Relaxed structures: WSeTe on SnS

In the stack, the two sheets are strained by up to about 3% to share a cell.

The stack (S24Se20Sn24Te20W20), relaxed in r2SCAN+rVV10:
108
Lattice="11.8731 0 0 0 17.2454 0 0 0 24.0265" pbc="T T F"
Sn 1.977 2.355 7.002
Sn 5.935 2.35 7.012
Sn 9.896 2.352 7.021
Sn 1.972 6.671 7.013
Sn 5.936 6.664 7.02
Sn 9.899 6.66 7.006
Sn 1.972 10.974 7.02
Sn 5.939 10.973 7.019
Sn 9.896 10.98 6.996
Sn 1.971 15.283 7.01
Sn 5.938 15.282 7.018
Sn 9.897 15.296 7.011
S 3.957 17.044 7.349
S 3.963 4.119 7.378
S 7.909 4.109 7.389
S 11.871 4.11 7.413
S 3.954 8.422 7.421
S 7.923 8.422 7.371
S 11.865 8.426 7.406
S 3.961 12.729 7.387
S 7.909 12.74 7.385
S 11.872 12.739 7.409
S 0.006 17.047 7.428
S 7.912 17.045 7.415
S 9.893 10.603 9.542
S 1.985 1.974 9.552
S 5.922 1.96 9.573
S 9.896 1.958 9.582
S 1.964 6.29 9.566
S 5.949 6.283 9.58
S 9.894 6.256 9.565
S 1.961 10.583 9.581
S 5.952 10.575 9.583
S 1.98 14.882 9.568
S 5.926 14.889 9.583
S 9.897 14.923 9.561
Sn 3.943 0.173 9.895
Sn 3.949 4.524 9.921
Sn 7.918 4.489 9.94
Sn 7.944 8.804 9.916
Sn 11.851 8.819 9.95
Sn 3.952 13.104 9.938
Sn 7.931 13.141 9.93
Sn 0.014 0.207 9.974
Sn 7.91 0.201 9.964
Sn 0.004 4.503 9.961
Sn 3.953 8.829 9.969
Sn 11.862 13.137 9.955
Te 10.198 0.169 13.549
Te 1.301 1.894 13.545
Te 10.198 3.621 13.543
Te 10.201 7.072 13.54
Te 10.202 10.516 13.543
Te 1.313 12.241 13.547
Te 10.199 13.963 13.547
Te 1.303 15.692 13.542
Te 4.274 0.176 13.59
Te 7.237 1.898 13.554
Te 4.273 3.605 13.579
Te 1.307 5.344 13.551
Te 7.226 5.356 13.572
Te 4.272 7.056 13.558
Te 1.317 8.793 13.553
Te 7.218 8.797 13.586
Te 4.272 10.521 13.556
Te 7.221 12.23 13.575
Te 4.271 13.982 13.575
Te 7.233 15.681 13.555
W 0.309 0.169 15.397
W 6.264 0.17 15.417
W 3.272 1.894 15.426
W 9.217 1.897 15.403
W 0.308 3.619 15.396
W 6.257 3.616 15.419
W 3.282 5.341 15.415
W 9.22 5.348 15.403
W 0.311 7.07 15.396
W 6.241 7.067 15.429
W 3.289 8.791 15.409
W 9.221 8.793 15.405
W 0.315 10.518 15.397
W 6.238 10.518 15.432
W 3.283 12.243 15.411
W 9.218 12.238 15.404
W 0.313 13.966 15.395
W 6.252 13.968 15.422
W 3.273 15.694 15.42
W 9.216 15.688 15.404
Se 4.273 0.17 17.026
Se 10.205 0.169 17.008
Se 1.283 1.895 17.014
Se 7.246 1.894 17.024
Se 4.27 3.618 17.027
Se 10.206 3.622 17.009
Se 1.292 5.344 17.008
Se 7.244 5.343 17.024
Se 4.259 7.065 17.028
Se 10.209 7.07 17.01
Se 1.299 8.793 17.006
Se 7.242 8.792 17.028
Se 4.255 10.517 17.028
Se 10.21 10.517 17.01
Se 1.296 12.243 17.008
Se 7.242 12.242 17.027
Se 4.265 13.968 17.024
Se 10.208 13.964 17.007
Se 1.286 15.691 17.013
Se 7.245 15.69 17.025
